Relaxed structures: Pm-3m LuPd(100) on Fm-3m LiBr(100)

5 cells of LuPd(100) on 4 of LiBr(100), with [02-1] along [011]; the film is strained by +1.4% and +1.4% in the plane and −1.2% along its normal. The learned potential PET-MAD placed the film on the substrate, for up to three pairs of terminations. DFT then relaxed up to 6 Å on each side of the interface, with the rest of the substrate held and the rest of the film rigid, and the same atoms of each slab alone.

The interface (28 Br, 28 Li, 20 Lu and 20 Pd atoms), relaxed in r2SCAN+rVV10:
96
Lattice="7.6956 0 0 0 7.6956 0 0 0 44.8" pbc="T T F"
Br 1.925 1.92 6.892
Br 5.773 1.92 6.892
Br 1.925 5.768 6.892
Br 5.773 5.768 6.892
Li 0.002 0.001 7.127
Li 3.85 0.001 7.127
Li 0.002 3.849 7.127
Li 3.85 3.849 7.127
Li 1.936 1.931 9.606
Li 5.784 1.931 9.606
Li 1.936 5.779 9.606
Li 5.784 5.779 9.606
Br 0.002 3.845 9.689
Br 3.849 3.845 9.689
Br 0.002 7.692 9.689
Br 3.849 7.692 9.689
Li 0 0 12.372
Li 3.848 0 12.372
Br 1.924 1.924 12.372
Br 5.772 1.924 12.372
Li 0 3.848 12.372
Li 3.848 3.848 12.372
Br 1.924 5.772 12.372
Br 5.772 5.772 12.372
Br 0 0 15.093
Br 3.848 0 15.093
Li 1.924 1.924 15.093
Li 5.772 1.924 15.093
Br 0 3.848 15.093
Br 3.848 3.848 15.093
Li 1.924 5.772 15.093
Li 5.772 5.772 15.093
Li 0 0 17.814
Li 3.848 0 17.814
Br 1.924 1.924 17.814
Br 5.772 1.924 17.814
Li 0 3.848 17.814
Li 3.848 3.848 17.814
Br 1.924 5.772 17.814
Br 5.772 5.772 17.814
Li 5.818 1.903 20.503
Li 1.925 1.97 20.513
Br 3.856 3.833 20.529
Br 7.689 3.847 20.523
Br 0.009 7.685 20.528
Li 1.89 5.749 20.573
Li 5.775 5.735 20.557
Br 3.849 7.677 20.619
Li 0.257 0.204 23.177
Li 4.065 3.572 23.182
Br 5.948 1.767 23.3
Br 2.015 2.11 23.295
Br 5.629 5.547 23.364
Br 1.722 5.876 23.371
Li 3.888 7.566 23.414
Li 7.668 3.885 23.663
Lu 6.662 1.587 26.322
Lu 2.19 3.003 26.336
Lu 5.266 4.824 26.329
Lu 0.787 6.206 26.338
Lu 3.72 0.069 26.797
Pd 7.568 3.894 27.637
Pd 1.236 0.846 27.867
Pd 4.53 2.545 27.872
Pd 2.941 5.283 27.901
Pd 6.197 6.955 27.901
Lu 6.78 1.602 29.663
Lu 2.178 3.094 29.664
Lu 5.285 4.688 29.668
Lu 0.677 6.19 29.668
Lu 3.732 0.041 29.812
Pd 1.422 0.815 31.331
Pd 4.5 2.354 31.331
Pd 7.579 3.893 31.331
Pd 2.961 5.432 31.331
Pd 6.039 6.971 31.331
Lu 3.731 0.045 33.007
Lu 6.809 1.584 33.007
Lu 2.192 3.123 33.007
Lu 5.27 4.662 33.007
Lu 0.653 6.201 33.007
Pd 1.424 0.811 34.663
Pd 4.502 2.35 34.663
Pd 7.58 3.889 34.663
Pd 2.963 5.428 34.663
Pd 6.041 6.968 34.663
Lu 3.733 0.038 36.403
Lu 6.811 1.577 36.403
Lu 2.194 3.116 36.403
Lu 5.272 4.655 36.403
Lu 0.655 6.195 36.403
Pd 1.424 0.808 37.782
Pd 4.502 2.348 37.782
Pd 7.58 3.887 37.782
Pd 2.963 5.426 37.782
Pd 6.041 6.965 37.782

The strained slab of Pm-3m LuPd(100) alone (20 Lu and 20 Pd atoms), relaxed in r2SCAN+rVV10:
40
Lattice="7.6956 0 0 0 7.6956 0 0 0 25.6" pbc="T T F"
Lu 6.846 1.536 7.142
Lu 2.229 3.074 7.143
Lu 5.308 4.616 7.143
Lu 0.691 6.153 7.142
Lu 3.768 7.692 7.145
Pd 1.457 0.765 8.588
Pd 4.538 2.307 8.588
Pd 7.616 3.845 8.586
Pd 2.999 5.382 8.588
Pd 6.079 6.924 8.588
Lu 6.845 1.537 10.414
Lu 2.227 3.076 10.414
Lu 5.306 4.615 10.414
Lu 0.689 6.154 10.414
Lu 3.767 7.693 10.416
Pd 1.456 0.767 12.049
Pd 4.534 2.306 12.049
Pd 7.613 3.845 12.049
Pd 2.995 5.385 12.049
Pd 6.074 6.924 12.049
Lu 6.843 1.537 13.726
Lu 2.226 3.076 13.726
Lu 5.304 4.615 13.726
Lu 0.687 6.154 13.726
Lu 3.765 7.693 13.726
Pd 1.458 0.764 15.381
Pd 4.536 2.303 15.381
Pd 7.614 3.842 15.381
Pd 2.997 5.381 15.381
Pd 6.075 6.92 15.381
Lu 6.845 1.53 17.121
Lu 2.228 3.069 17.121
Lu 5.306 4.608 17.121
Lu 0.689 6.147 17.121
Lu 3.767 7.686 17.121
Pd 1.458 0.761 18.5
Pd 4.536 2.3 18.5
Pd 7.614 3.839 18.5
Pd 2.997 5.378 18.5
Pd 6.075 6.917 18.5

The interface (28 Br, 28 Li, 20 Lu and 20 Pd atoms), relaxed in r2SCAN+rVV10:
96
Lattice="7.6956 0 0 0 7.6956 0 0 0 44.8" pbc="T T F"
Br 1.925 1.92 7.221
Br 5.773 1.92 7.221
Br 1.925 5.768 7.221
Br 5.773 5.768 7.221
Li 0.002 0.001 7.456
Li 3.85 0.001 7.456
Li 0.002 3.849 7.456
Li 3.85 3.849 7.456
Li 1.936 1.931 9.934
Li 5.784 1.931 9.934
Li 1.936 5.779 9.934
Li 5.784 5.779 9.934
Br 0.002 3.845 10.018
Br 3.849 3.845 10.018
Br 0.002 7.692 10.018
Br 3.849 7.692 10.018
Li 0 0 12.701
Li 3.848 0 12.701
Br 1.924 1.924 12.701
Br 5.772 1.924 12.701
Li 0 3.848 12.701
Li 3.848 3.848 12.701
Br 1.924 5.772 12.701
Br 5.772 5.772 12.701
Br 0 0 15.422
Br 3.848 0 15.422
Li 1.924 1.924 15.422
Li 5.772 1.924 15.422
Br 0 3.848 15.422
Br 3.848 3.848 15.422
Li 1.924 5.772 15.422
Li 5.772 5.772 15.422
Li 0 0 18.143
Li 3.848 0 18.143
Br 1.924 1.924 18.143
Br 5.772 1.924 18.143
Li 0 3.848 18.143
Li 3.848 3.848 18.143
Br 1.924 5.772 18.143
Br 5.772 5.772 18.143
Br 0.009 0.008 20.855
Br 3.858 0.007 20.869
Li 1.911 1.928 20.862
Li 5.784 1.91 20.863
Br 0.009 3.854 20.869
Br 3.856 3.856 20.854
Li 1.929 5.801 20.874
Li 5.802 5.781 20.874
Li 3.842 3.857 23.492
Li 0.012 0.005 23.646
Br 1.906 1.948 23.572
Br 5.766 1.905 23.573
Br 1.952 5.809 23.581
Br 5.809 5.761 23.581
Li 3.875 0.007 23.655
Li 0.008 3.857 23.66
Pd 5.552 0.87 26.188
Pd 0.921 2.309 26.189
Pd 7.004 5.499 26.188
Pd 2.363 6.953 26.191
Pd 3.971 3.903 26.284
Lu 0.113 0.06 27.609
Lu 3.203 1.577 27.569
Lu 6.297 3.147 27.571
Lu 1.634 4.665 27.562
Lu 4.722 6.239 27.564
Pd 5.5 0.841 29.225
Pd 0.9 2.371 29.225
Pd 7.03 5.446 29.229
Pd 2.425 6.971 29.229
Pd 3.966 3.911 29.272
Lu 0.116 0.06 30.899
Lu 3.194 1.599 30.899
Lu 6.273 3.138 30.899
Lu 1.655 4.677 30.899
Lu 4.734 6.216 30.899
Pd 5.503 0.83 32.576
Pd 0.886 2.369 32.576
Pd 3.964 3.908 32.576
Pd 7.042 5.447 32.576
Pd 2.425 6.986 32.576
Lu 0.119 0.063 34.224
Lu 3.197 1.602 34.224
Lu 6.276 3.141 34.224
Lu 1.658 4.68 34.224
Lu 4.737 6.219 34.224
Pd 5.506 0.827 36.004
Pd 0.889 2.366 36.004
Pd 3.967 3.905 36.004
Pd 7.045 5.444 36.004
Pd 2.428 6.983 36.004
Lu 0.122 0.058 37.512
Lu 3.2 1.598 37.512
Lu 6.279 3.137 37.512
Lu 1.661 4.676 37.512
Lu 4.739 6.215 37.512

The strained slab of Pm-3m LuPd(100) alone (20 Lu and 20 Pd atoms), relaxed in r2SCAN+rVV10:
40
Lattice="7.6956 0 0 0 7.6956 0 0 0 25.6" pbc="T T F"
Pd 5.516 0.838 7.209
Pd 0.899 2.376 7.208
Pd 3.978 3.914 7.209
Pd 7.055 5.454 7.209
Pd 2.438 6.994 7.208
Lu 0.13 0.069 8.537
Lu 3.208 1.607 8.537
Lu 6.286 3.146 8.538
Lu 1.669 4.685 8.537
Lu 4.746 6.224 8.536
Pd 5.516 0.837 10.238
Pd 0.899 2.377 10.239
Pd 3.978 3.917 10.238
Pd 7.055 5.456 10.238
Pd 2.438 6.994 10.238
Lu 0.129 0.069 11.881
Lu 3.207 1.608 11.881
Lu 6.285 3.148 11.881
Lu 1.668 4.687 11.881
Lu 4.746 6.226 11.881
Pd 5.516 0.839 13.558
Pd 0.898 2.378 13.558
Pd 3.977 3.917 13.558
Pd 7.055 5.456 13.558
Pd 2.437 6.995 13.558
Lu 0.132 0.072 15.206
Lu 3.21 1.611 15.206
Lu 6.288 3.151 15.206
Lu 1.671 4.69 15.206
Lu 4.749 6.229 15.206
Pd 5.519 0.836 16.986
Pd 0.901 2.375 16.986
Pd 3.98 3.914 16.986
Pd 7.058 5.454 16.986
Pd 2.44 6.993 16.986
Lu 0.135 0.068 18.494
Lu 3.213 1.607 18.494
Lu 6.291 3.146 18.494
Lu 1.674 4.685 18.494
Lu 4.752 6.224 18.494
